Relaxed crystal structures

CaHgIn2 (Cmcm), relaxed in r2SCAN:
{"group": "Cmcm", "cell": {"a": 6.377, "b": 13.701, "c": 4.768}, "sites": [["Ca", "4c", 0, 0.2017, 0.25], ["Hg", "4c", 0, 0.6449, 0.25], ["In", "8g", 0.2388, 0.9319, 0.25]]}

BaLaIn2 (P4/mmm), relaxed in r2SCAN:
{"group": "P4/mmm", "cell": {"a": 4.135, "c": 8.128}, "sites": [["La", "1a", 0, 0, 0], ["Ba", "1b", 0, 0, 0.5], ["In", "2h", 0.5, 0.5, 0.2153]]}

BaLaIn2 (Pmma), relaxed in r2SCAN:
{"group": "Pmma", "cell": {"a": 7.942, "b": 4.104, "c": 8.327}, "sites": [["Ba", "2e", 0.25, 0, 0.0212], ["La", "2e", 0.25, 0, 0.4593], ["In", "4j", 0.0428, 0.5, 0.7151]]}

BaLaIn2 (I4/mmm), relaxed in r2SCAN:
{"group": "I4/mmm", "cell": {"a": 7.67, "c": 9.226}, "sites": [["Ba", "4d", 0, 0.5, 0.25], ["La", "4e", 0, 0, 0.2956], ["In", "8h", 0.2002, 0.2002, 0]]}

CaLaIn2 (I4/mmm), relaxed in r2SCAN:
{"group": "I4/mmm", "cell": {"a": 7.195, "c": 9.138}, "sites": [["Ca", "4d", 0, 0.5, 0.25], ["La", "4e", 0, 0, 0.2764], ["In", "8h", 0.2223, 0.2223, 0]]}

BaLaIn2 (I4/mmm), relaxed in r2SCAN:
{"group": "I4/mmm", "cell": {"a": 7.573, "c": 9.244}, "sites": [["La", "4d", 0, 0.5, 0.25], ["Ba", "4e", 0, 0, 0.3108], ["In", "8h", 0.2011, 0.2011, 0]]}

CaLaIn2 (I4/mmm), relaxed in PBE:
{"group": "I4/mmm", "cell": {"a": 7.357, "c": 8.855}, "sites": [["La", "4d", 0, 0.5, 0.25], ["Ca", "4e", 0, 0, 0.2964], ["In", "8h", 0.2134, 0.2134, 0]]}

BaLaIn2 (Pmmn), relaxed in PBE:
{"group": "Pmmn", "origin": 2, "cell": {"a": 4.817, "b": 4.824, "c": 12.827}, "sites": [["La", "2a", 0.25, 0.25, 0.895], ["In", "2a", 0.25, 0.25, 0.1565], ["Ba", "2b", 0.25, 0.75, 0.6138], ["In", "2b", 0.25, 0.75, 0.3002]]}

BaLaIn2 (Cmmm), relaxed in PBE:
{"group": "Cmmm", "cell": {"a": 7.672, "b": 9.287, "c": 7.759}, "sites": [["La", "4i", 0, 0.2787, 0], ["Ba", "4j", 0, 0.2715, 0.5], ["In", "8o", 0.2045, 0, 0.2091]]}

BaLaIn2 (Imm2), relaxed in r2SCAN:
{"group": "Imm2", "cell": {"a": 7.698, "b": 7.56, "c": 9.208}, "sites": [["Ba", "2a", 0, 0, 0.325], ["La", "2a", 0, 0, 0.7203], ["Ba", "2b", 0, 0.5, 0.2757], ["La", "2b", 0, 0.5, 0.7754], ["In", "8e", 0.2001, 0.2031, 0.0144]]}
